Relaxed structures from a DFT study of C on B's site in BN (F-43m)

They can include metastable forms and reference structures, such as a clean host or a free molecule. Learned potentials proposed many of the starting structures, and made any amorphous part.

A periodic cell (B127CN128, charge -1), relaxed in DD-r2SCAN (22.4% exact exchange):
256
Lattice="-7.1836 7.1836 7.1836 7.1836 -7.1836 7.1836 7.1836 7.1836 -7.1836" pbc="T T T"
C 6.844 6.787 -6.787
N 6.261 8.036 -6.257
B 6.915 5.664 -5.663
N 6.234 6.32 -4.464
N 8.13 4.432 -4.432
B 3.595 3.595 -3.595
B 7.215 3.605 -3.604
B 10.777 3.586 -3.586
B 5.388 5.386 -3.587
B 8.962 5.355 -3.61
B 7.177 7.176 -3.592
B 5.379 8.981 -3.586
N 4.499 2.702 -2.701
N 8.086 2.677 -2.676
N 2.697 4.499 -2.698
N 6.289 4.493 -2.694
N 4.481 6.29 -2.688
N 8.077 6.282 -2.697
N 6.28 8.085 -2.692
B 3.599 1.807 -1.806
B 7.188 1.795 -1.795
B 10.779 1.793 -1.793
B 1.804 3.595 -1.803
B 5.395 3.598 -1.802
B 8.984 3.587 -1.796
B 3.591 5.392 -1.795
B 7.183 5.387 -1.803
B 1.788 7.185 -1.789
B 5.384 7.185 -1.794
B 3.586 8.983 -1.789
B 1.795 10.781 -1.791
N 0.987 0.987 -0.986
N 4.496 0.903 -0.903
N 8.08 0.894 -0.894
N 11.676 0.892 -0.892
N 2.722 2.722 -0.906
N 6.288 2.696 -0.898
N 9.881 2.689 -0.891
N 0.899 4.489 -0.898
N 4.497 4.5 -0.899
N 8.082 4.489 -0.897
N 2.69 6.288 -0.894
N 6.285 6.289 -0.897
N 0.893 8.084 -0.894
N 4.486 8.084 -0.895
N 2.69 9.882 -0.893
N 0.899 11.68 -0.892
B 3.594 0.006 -0.006
B 7.182 0 0
B 10.759 -0.004 0.004
B 1.791 1.786 -0.049
B 5.389 1.8 -0.003
B 8.976 1.797 0.002
B 0.003 3.582 -0.001
B 3.599 3.599 -0.009
B 7.183 3.594 -0.002
B 1.794 5.386 0.001
B 5.389 5.392 -0.001
B 8.979 5.385 -0.002
B -0.003 7.184 0.002
B 3.588 7.185 0.004
B 7.181 7.182 0
B 1.79 8.987 0.009
B 5.384 8.981 0.004
B -0.006 10.776 0.008
N 0.96 -0.876 0.876
N 4.494 -0.896 0.897
N 8.077 -0.897 0.898
N 11.626 -0.905 0.905
N 2.707 0.909 0.889
N 6.286 0.9 0.899
N 9.868 0.901 0.901
N 0.897 2.687 0.891
N 4.495 2.7 0.897
N 8.079 2.697 0.9
N 11.681 2.681 0.901
N -0.898 4.488 0.899
N 2.694 4.491 0.898
N 6.286 4.493 0.899
N 9.878 4.487 0.899
N 0.897 6.285 0.9
N 4.488 6.287 0.9
N 8.08 6.285 0.899
N 2.692 8.082 0.901
N 6.284 8.08 0.9
N 0.893 9.881 0.902
B 3.588 -1.795 1.795
B 7.181 -1.795 1.796
B 10.755 -1.8 1.801
B 1.814 0.016 1.783
B 5.386 0 1.795
B 8.972 0.001 1.799
B 12.5 0.015 1.843
B 0.015 1.78 1.785
B 3.593 1.798 1.785
B 7.181 1.799 1.797
B 10.761 1.802 1.801
B -1.794 3.586 1.794
B 1.793 3.584 1.787
B 5.388 3.595 1.795
B 8.975 3.596 1.799
B -0.002 5.386 1.794
B 3.59 5.388 1.797
B 7.182 5.39 1.798
B 1.795 7.186 1.799
B 5.388 7.182 1.8
B 0 8.987 1.797
B 3.593 8.978 1.805
B -1.795 10.771 1.799
B 1.778 10.794 1.829
N 4.491 -2.696 2.696
N 8.078 -2.688 2.688
N 11.669 -2.692 2.693
N 2.693 -0.9 2.687
N 6.284 -0.898 2.695
N 9.864 -0.896 2.7
N 0.899 0.893 2.687
N 4.49 0.898 2.692
N 8.077 0.901 2.697
N 11.632 0.913 2.715
N -0.901 2.681 2.686
N 2.693 2.692 2.69
N 6.284 2.698 2.698
N 9.869 2.701 2.696
N -2.694 4.487 2.693
N 0.895 4.486 2.69
N 4.489 4.491 2.697
N 8.079 4.494 2.698
N -0.898 6.285 2.691
N 2.695 6.285 2.698
N 6.286 6.285 2.697
N 0.899 8.082 2.695
N 4.495 8.076 2.699
N -0.895 9.878 2.692
N 2.709 9.863 2.699
B 7.189 -3.588 3.589
B 5.386 -1.799 3.594
B 8.974 -1.795 3.594
B 3.587 -0.007 3.586
B 7.179 -0.001 3.594
B 10.756 0.003 3.607
B 1.795 1.791 3.587
B 5.384 1.794 3.59
B 8.972 1.8 3.597
B -0.002 3.586 3.586
B 3.588 3.59 3.587
B 7.182 3.598 3.598
B -1.796 5.389 3.59
B 1.791 5.386 3.588
B 5.389 5.39 3.598
B -3.585 7.193 3.585
B -0.001 7.186 3.59
B 3.597 7.183 3.599
B -1.788 8.986 3.586
B 1.801 8.98 3.597
N 4.497 -4.496 4.496
N 8.089 -4.463 4.464
N 2.709 -2.698 4.505
N 6.286 -2.695 4.491
N 4.489 -0.9 4.49
N 8.077 -0.897 4.494
N 2.69 0.894 4.486
N 6.283 0.898 4.49
N 9.865 0.902 4.5
N -2.699 2.698 4.494
N 0.894 2.69 4.486
N 4.485 2.69 4.486
N 8.078 2.698 4.494
N -4.491 4.494 4.492
N -0.9 4.486 4.486
N 2.685 4.488 4.484
N 6.283 4.498 4.503
N -2.688 6.287 4.484
N 0.895 6.284 4.488
N 4.498 6.283 4.504
N -4.462 8.09 4.462
N -0.896 8.082 4.488
N 2.698 8.075 4.495
B 7.235 -5.398 5.398
B 5.397 -3.601 5.393
B 3.593 -1.805 5.39
B 7.182 -1.8 5.39
B 1.79 -0.009 5.381
B 5.384 -0.003 5.387
B -0.005 1.794 5.387
B 3.586 1.789 5.384
B 7.179 1.797 5.39
B -1.8 3.594 5.39
B 1.789 3.587 5.384
B 5.379 3.587 5.386
B -3.591 5.399 5.386
B -0.003 5.387 5.385
B 3.577 5.383 5.382
B 7.198 5.399 5.404
B -5.393 7.233 5.398
B -1.795 7.188 5.384
B 1.792 7.182 5.388
B 5.404 7.198 5.404
N 6.295 -4.497 6.289
N 4.495 -2.699 6.292
N 2.692 -0.901 6.285
N 6.284 -0.899 6.287
N 0.893 0.894 6.284
N 4.486 0.895 6.284
N -0.901 2.694 6.287
N 2.682 2.684 6.283
N 6.28 2.692 6.283
N -2.694 4.492 6.286
N 0.893 4.487 6.284
N 4.448 4.469 6.271
N -4.477 6.295 6.275
N -0.898 6.285 6.284
N 2.684 6.283 6.283
N 6.261 6.258 6.332
B 5.404 -5.403 7.17
B 3.597 -3.598 7.185
B 5.388 -1.8 7.186
B 3.588 -0.003 7.183
B 1.788 1.789 7.182
B 5.384 1.794 7.183
B -3.597 3.598 7.192
B -0.004 3.59 7.185
B 3.573 3.577 7.182
B 5.317 5.341 7.169
B -5.37 5.401 7.168
B -1.798 5.389 7.184
B 1.788 5.385 7.183
N 6.234 4.464 8.048
N 4.488 -0.9 8.081
N 2.69 0.895 8.08
N 6.285 0.897 8.079
N -2.695 2.694 8.084
N 0.893 2.691 8.081
N 4.481 2.688 8.078
N -4.491 4.498 8.084
N -0.899 4.489 8.082
N 2.681 4.484 8.08
B 3.59 -1.796 8.98
B 1.794 0 8.982
B 5.389 0.002 8.976
B -0.002 1.794 8.984
B 3.591 1.795 8.976
B -1.798 3.591 8.983
B 1.791 3.59 8.979
N 2.694 -0.897 9.877
N 0.899 0.898 9.878
N 4.497 0.899 9.868
N -0.898 2.693 9.879
N 2.697 2.698 9.869
B 3.588 -3.587 10.778
B 1.793 -1.786 10.783
B 0.003 0.001 10.786
B -1.787 1.791 10.785
B 1.804 1.804 10.773
N 0.897 -0.891 11.68
N -0.889 0.895 11.681

A periodic cell (B127CN128, charge +1), relaxed in r2SCAN:
256
Lattice="-7.2192 7.2192 7.2192 7.2192 -7.2192 7.2192 7.2192 7.2192 -7.2192" pbc="T T T"
B 7.195 5.408 -5.408
B 5.407 7.196 -5.408
N 4.507 4.508 -4.508
N 8.116 4.523 -4.522
N 6.313 6.314 -4.511
N 4.522 8.117 -4.522
B 3.603 3.604 -3.604
B 7.212 3.61 -3.609
B 5.407 5.408 -3.601
B 3.609 7.214 -3.609
N 4.506 2.703 -2.703
N 8.118 2.711 -2.71
N 2.702 4.507 -2.703
N 6.313 4.511 -2.706
N 4.51 6.314 -2.706
N 2.71 8.12 -2.71
B 3.607 1.8 -1.8
B 7.216 1.806 -1.805
B 10.82 1.812 -1.811
B 1.799 3.608 -1.8
B 5.41 3.606 -1.801
B 9.02 3.613 -1.807
B 3.605 5.411 -1.801
B 7.216 5.414 -1.802
B 1.804 7.218 -1.805
B 5.413 7.217 -1.802
B 3.612 9.021 -1.807
B 1.81 10.821 -1.811
N 0.868 0.869 -0.869
N 4.51 0.901 -0.9
N 8.12 0.903 -0.903
N 11.73 0.905 -0.905
N 2.695 2.696 -0.897
N 6.315 2.707 -0.901
N 9.924 2.708 -0.905
N 0.9 4.511 -0.9
N 4.508 4.508 -0.9
N 8.12 4.512 -0.903
N 2.706 6.316 -0.901
N 6.315 6.316 -0.902
N 0.902 8.121 -0.903
N 4.511 8.121 -0.903
N 2.707 9.926 -0.905
N 0.904 11.731 -0.905
C -0.001 0 0
B 3.615 0 0
B 7.218 0 0
B 10.821 0 0
B 1.81 1.811 0.023
B 5.415 1.805 0.002
B 9.021 1.805 -0.001
B -0.001 3.616 0
B 3.608 3.609 0.006
B 7.218 3.61 0
B 1.804 5.416 0.002
B 5.413 5.414 0.002
B -0.001 7.219 0
B 3.608 7.219 0
B 1.804 9.022 -0.001
B -0.001 10.822 0
N 0.868 -0.869 0.87
N 4.509 -0.901 0.901
N 8.12 -0.903 0.904
N 11.73 -0.905 0.906
N -0.87 0.869 0.87
N 2.706 0.905 0.905
N 6.316 0.903 0.904
N 9.927 0.901 0.901
N 0.904 2.707 0.905
N 4.512 2.708 0.906
N 8.121 2.707 0.902
N -0.902 4.511 0.901
N 2.707 4.513 0.906
N 6.316 4.512 0.904
N 0.902 6.317 0.904
N 4.511 6.317 0.904
N -0.904 8.121 0.904
N 2.706 8.123 0.902
N 0.9 9.928 0.901
N -0.906 11.731 0.906
B 3.607 -1.8 1.801
B 7.216 -1.805 1.806
B 10.82 -1.812 1.812
B 1.81 0.023 1.811
B 5.415 0.002 1.806
B 9.021 -0.002 1.806
B 0.022 1.811 1.811
B 3.616 1.811 1.812
B 7.22 1.805 1.806
B 10.829 1.8 1.801
B -1.802 3.608 1.801
B 1.81 3.617 1.812
B 5.417 3.613 1.808
B 9.026 3.607 1.802
B 0.001 5.416 1.806
B 3.612 5.418 1.808
B 7.22 5.414 1.803
B -1.807 7.218 1.806
B 1.804 7.221 1.806
B 5.413 7.221 1.803
B -0.003 9.022 1.806
B 3.605 9.027 1.802
B -1.813 10.821 1.812
B 1.799 10.831 1.801
N 4.506 -2.703 2.703
N 8.118 -2.711 2.711
N 2.695 -0.898 2.697
N 6.315 -0.902 2.707
N 9.925 -0.905 2.709
N 0.904 0.905 2.708
N 4.511 0.905 2.709
N 8.121 0.902 2.707
N -0.899 2.696 2.697
N 2.71 2.711 2.711
N 6.318 2.711 2.711
N 9.93 2.703 2.703
N -2.704 4.507 2.703
N 0.904 4.513 2.709
N 4.515 4.516 2.713
N 8.123 4.511 2.707
N -0.903 6.316 2.707
N 2.709 6.319 2.711
N 6.317 6.318 2.709
N -2.712 8.12 2.711
N 0.9 8.123 2.707
N 4.51 8.124 2.707
N -0.906 9.926 2.709
N 2.702 9.931 2.703
B 3.603 -3.604 3.605
B 7.212 -3.61 3.61
B 1.799 -1.8 3.608
B 5.41 -1.802 3.607
B 9.02 -1.808 3.613
B -0.001 0 3.617
B 3.608 0.006 3.61
B 7.218 0 3.61
B -1.802 1.8 3.608
B 1.81 1.811 3.618
B 5.417 1.808 3.613
B 9.026 1.802 3.607
B -3.606 3.604 3.605
B 0.004 3.609 3.61
B 3.614 3.615 3.615
B 7.224 3.61 3.61
B -1.803 5.412 3.607
B 1.806 5.418 3.613
B 5.418 5.419 3.612
B -3.611 7.213 3.61
B -0.001 7.219 3.61
B 3.609 7.225 3.61
B -1.809 9.021 3.613
B 1.8 9.027 3.607
N 4.507 -4.508 4.509
N 8.116 -4.523 4.523
N 2.702 -2.703 4.508
N 6.313 -2.706 4.511
N 0.9 -0.901 4.511
N 4.507 -0.9 4.509
N 8.12 -0.903 4.513
N -0.902 0.901 4.511
N 2.707 0.905 4.513
N 6.316 0.903 4.513
N -2.704 2.703 4.507
N 0.904 2.708 4.513
N 4.515 2.712 4.517
N 8.123 2.707 4.511
N -4.509 4.508 4.509
N -0.902 4.508 4.509
N 2.711 4.516 4.517
N 6.32 4.523 4.523
N -2.708 6.314 4.511
N 0.902 6.318 4.513
N 4.522 6.321 4.523
N -4.524 8.117 4.523
N -0.905 8.121 4.513
N 2.705 8.125 4.511
B 7.195 -5.408 5.408
B 5.406 -3.602 5.408
B 3.605 -1.802 5.412
B 7.216 -1.803 5.414
B 1.804 0.002 5.417
B 5.413 0.001 5.414
B 0.001 1.805 5.417
B 3.611 1.807 5.418
B 7.22 1.803 5.414
B -1.803 3.606 5.412
B 1.806 3.613 5.418
B 5.418 3.611 5.419
B -3.603 5.408 5.408
B 0 5.414 5.414
B 3.61 5.419 5.419
B 7.241 5.408 5.409
B -5.409 7.196 5.409
B -1.804 7.217 5.414
B 1.802 7.221 5.414
B 5.407 7.242 5.409
N 6.313 -4.512 6.314
N 4.51 -2.706 6.314
N 2.706 -0.902 6.316
N 6.315 -0.902 6.316
N 0.902 0.903 6.317
N 4.511 0.903 6.318
N -0.903 2.707 6.316
N 2.709 2.71 6.319
N 6.317 2.708 6.319
N -2.708 4.511 6.314
N 0.902 4.512 6.318
N 4.522 4.523 6.322
N -4.513 6.314 6.315
N -0.904 6.316 6.316
N 2.707 6.319 6.319
N 6.349 6.35 6.35
B 5.407 -5.408 7.197
B 3.609 -3.61 7.214
B 1.804 -1.805 7.218
B 5.413 -1.803 7.218
B -0.001 0 7.22
B 3.608 0 7.22
B -1.807 1.805 7.218
B 1.804 1.805 7.221
B 5.413 1.803 7.222
B -3.611 3.61 7.214
B -0.001 3.61 7.22
B 3.609 3.61 7.225
B -5.409 5.408 7.197
B -1.804 5.414 7.218
B 1.802 5.414 7.222
B 5.407 5.408 7.243
N 4.522 -4.523 8.117
N 2.71 -2.711 8.12
N 0.902 -0.903 8.122
N 4.511 -0.903 8.121
N -0.904 0.903 8.122
N 2.706 0.902 8.123
N -2.712 2.711 8.12
N 0.9 2.707 8.123
N 4.51 2.706 8.125
N -4.524 4.523 8.117
N -0.905 4.512 8.121
N 2.705 4.511 8.125
B 3.611 -1.808 9.021
B 1.804 -0.002 9.023
B -0.003 1.805 9.022
B 3.605 1.801 9.027
B -1.809 3.613 9.021
B 1.8 3.606 9.027
N 2.707 -0.905 9.926
N 0.9 0.901 9.928
N -0.906 2.708 9.926
N 2.702 2.703 9.932
B 1.81 -1.812 10.822
B -0.001 0 10.823
B -1.813 1.812 10.822
B 1.799 1.8 10.831
N 0.904 -0.905 11.732
N -0.906 0.905 11.731

A periodic cell (B127CN128, charge -1), relaxed in r2SCAN:
256
Lattice="-7.2192 7.2192 7.2192 7.2192 -7.2192 7.2192 7.2192 7.2192 -7.2192" pbc="T T T"
C 6.881 6.822 -6.822
N 6.29 8.078 -6.286
B 6.952 5.69 -5.689
N 8.171 4.454 -4.454
N 6.265 6.351 -4.486
B 3.613 3.614 -3.613
B 7.251 3.623 -3.623
B 10.831 3.604 -3.603
B 5.415 5.413 -3.605
B 9.006 5.381 -3.628
B 7.212 7.211 -3.61
B 5.405 9.026 -3.604
N 4.522 2.715 -2.715
N 8.126 2.69 -2.689
N 2.71 4.521 -2.711
N 6.32 4.515 -2.707
N 4.503 6.321 -2.701
N 8.117 6.313 -2.711
N 6.311 8.125 -2.705
B 3.617 1.816 -1.816
B 7.224 1.804 -1.804
B 10.833 1.802 -1.802
B 1.813 3.613 -1.813
B 5.422 3.616 -1.812
B 9.029 3.605 -1.805
B 3.609 5.419 -1.804
B 7.219 5.414 -1.812
B 1.797 7.221 -1.797
B 5.41 7.221 -1.802
B 3.603 9.028 -1.798
B 1.804 10.835 -1.8
N 0.992 0.992 -0.991
N 4.518 0.908 -0.907
N 8.12 0.898 -0.898
N 11.734 0.897 -0.896
N 2.735 2.735 -0.911
N 6.319 2.71 -0.903
N 9.93 2.702 -0.896
N 0.903 4.512 -0.902
N 4.519 4.522 -0.903
N 8.122 4.511 -0.902
N 2.703 6.319 -0.899
N 6.316 6.32 -0.901
N 0.898 8.124 -0.898
N 4.508 8.124 -0.899
N 2.704 9.931 -0.897
N 0.904 11.738 -0.897
B 3.612 0.006 -0.006
B 7.218 0 0
B 10.812 -0.004 0.005
B 1.798 1.794 -0.049
B 5.415 1.809 -0.004
B 9.021 1.805 0.002
B 0.002 3.6 -0.001
B 3.617 3.617 -0.009
B 7.218 3.612 -0.002
B 1.803 5.412 0.001
B 5.415 5.418 -0.002
B 9.023 5.412 -0.002
B -0.003 7.22 0.002
B 3.605 7.221 0.004
B 7.216 7.218 0
B 1.799 9.032 0.009
B 5.411 9.025 0.004
B -0.007 10.83 0.008
N 0.97 -0.882 0.882
N 4.517 -0.901 0.901
N 8.117 -0.902 0.902
N 11.682 -0.909 0.91
N 2.721 0.914 0.894
N 6.317 0.905 0.903
N 9.916 0.905 0.905
N 0.901 2.701 0.896
N 4.518 2.713 0.901
N 8.119 2.71 0.904
N 11.739 2.694 0.906
N -0.903 4.51 0.904
N 2.707 4.513 0.902
N 6.317 4.515 0.903
N 9.927 4.509 0.904
N 0.901 6.317 0.904
N 4.51 6.318 0.904
N 8.12 6.316 0.903
N 2.706 8.122 0.906
N 6.315 8.12 0.904
N 0.897 9.931 0.906
B 3.606 -1.804 1.804
B 7.217 -1.804 1.805
B 10.808 -1.809 1.81
B 1.824 0.016 1.792
B 5.413 0 1.804
B 9.016 0.001 1.808
B 0.015 1.79 1.794
B 3.611 1.807 1.793
B 7.216 1.808 1.806
B 10.814 1.811 1.81
B -1.803 3.604 1.803
B 1.802 3.602 1.795
B 5.414 3.612 1.804
B 9.019 3.614 1.808
B -0.002 5.412 1.803
B 3.608 5.414 1.805
B 7.217 5.416 1.807
B 1.804 7.221 1.808
B 5.415 7.217 1.809
B 0 9.031 1.806
B 3.611 9.023 1.814
B -1.804 10.824 1.807
B 1.787 10.848 1.838
B 12.562 0.015 1.853
N 4.513 -2.709 2.71
N 8.118 -2.701 2.701
N 11.727 -2.706 2.706
N 2.707 -0.904 2.7
N 6.316 -0.902 2.708
N 9.913 -0.9 2.714
N 0.904 0.897 2.7
N 4.512 0.902 2.705
N 8.117 0.905 2.71
N 11.689 0.918 2.728
N -0.906 2.695 2.7
N 2.706 2.706 2.703
N 6.315 2.711 2.711
N 9.917 2.714 2.71
N -2.708 4.51 2.707
N 0.899 4.508 2.704
N 4.511 4.513 2.71
N 8.118 4.516 2.711
N -0.902 6.316 2.705
N 2.708 6.316 2.711
N 6.316 6.316 2.71
N 0.903 8.122 2.708
N 4.518 8.116 2.712
N -0.899 9.927 2.704
N 2.723 9.911 2.713
B 7.225 -3.606 3.607
B 5.413 -1.808 3.612
B 9.019 -1.803 3.612
B 3.605 -0.008 3.604
B 7.215 -0.001 3.612
B 10.809 0.003 3.625
B 1.804 1.8 3.604
B 5.41 1.802 3.607
B 9.017 1.809 3.615
B -0.002 3.604 3.604
B 3.605 3.607 3.605
B 7.217 3.615 3.616
B -1.805 5.416 3.607
B 1.8 5.412 3.605
B 5.416 5.417 3.615
B -3.603 7.229 3.603
B -0.001 7.222 3.608
B 3.615 7.218 3.616
B -1.797 9.031 3.603
B 1.81 9.024 3.615
N 4.519 -4.518 4.519
N 8.129 -4.485 4.486
N 2.723 -2.712 4.528
N 6.317 -2.708 4.514
N 4.511 -0.905 4.512
N 8.117 -0.901 4.516
N 2.704 0.898 4.508
N 6.314 0.902 4.513
N 9.914 0.906 4.522
N -2.712 2.711 4.516
N 0.898 2.703 4.508
N 4.507 2.704 4.508
N 8.118 2.712 4.517
N -4.513 4.516 4.514
N -0.904 4.509 4.509
N 2.698 4.51 4.506
N 6.314 4.52 4.525
N -2.702 6.318 4.506
N 0.899 6.315 4.51
N 4.519 6.314 4.525
N -4.484 8.131 4.484
N -0.9 8.122 4.51
N 2.711 8.115 4.518
B 7.271 -5.426 5.426
B 5.424 -3.619 5.42
B 3.611 -1.814 5.416
B 7.217 -1.808 5.417
B 1.799 -0.009 5.407
B 5.411 -0.004 5.414
B -0.005 1.803 5.414
B 3.603 1.798 5.411
B 7.214 1.806 5.417
B -1.809 3.612 5.417
B 1.798 3.605 5.411
B 5.405 3.604 5.413
B -3.609 5.426 5.413
B -0.003 5.414 5.412
B 3.595 5.41 5.408
B 7.234 5.426 5.43
B -1.804 7.223 5.411
B 1.801 7.218 5.414
B 5.43 7.233 5.43
B -5.421 7.269 5.425
N 6.326 -4.519 6.32
N 4.518 -2.712 6.323
N 2.706 -0.906 6.316
N 6.315 -0.904 6.318
N 0.898 0.899 6.315
N 4.508 0.899 6.315
N -0.905 2.707 6.318
N 2.695 2.698 6.314
N 6.311 2.705 6.314
N -2.707 4.514 6.317
N 0.897 4.509 6.315
N 4.47 4.491 6.302
N -4.498 6.326 6.306
N -0.902 6.317 6.315
N 2.697 6.314 6.314
N 6.29 6.287 6.361
B 5.43 -5.43 7.206
B 3.615 -3.616 7.221
B 5.415 -1.809 7.222
B 3.605 -0.004 7.218
B 1.797 1.798 7.218
B 5.41 1.803 7.218
B -3.615 3.616 7.227
B -0.004 3.608 7.221
B 3.59 3.595 7.217
B -5.395 5.428 7.204
B -1.806 5.416 7.22
B 1.797 5.412 7.218
B 5.342 5.367 7.205
N 4.51 -0.904 8.121
N 2.703 0.899 8.12
N 6.316 0.902 8.119
N -2.708 2.707 8.125
N 0.898 2.704 8.121
N 4.503 2.701 8.118
N -4.512 4.519 8.124
N -0.903 4.511 8.122
N 2.694 4.506 8.12
N 6.265 4.486 8.088
B 3.608 -1.805 9.025
B 1.803 0 9.026
B 5.415 0.002 9.021
B -0.002 1.802 9.028
B 3.609 1.804 9.02
B -1.807 3.608 9.028
B 1.8 3.608 9.023
N 2.707 -0.902 9.926
N 0.903 0.903 9.927
N 4.519 0.904 9.917
N -0.902 2.706 9.928
N 2.71 2.712 9.918
B 3.605 -3.604 10.832
B 1.802 -1.795 10.837
B 0.002 0.001 10.839
B -1.796 1.8 10.839
B 1.813 1.813 10.826
N 0.901 -0.895 11.738
N -0.893 0.899 11.739
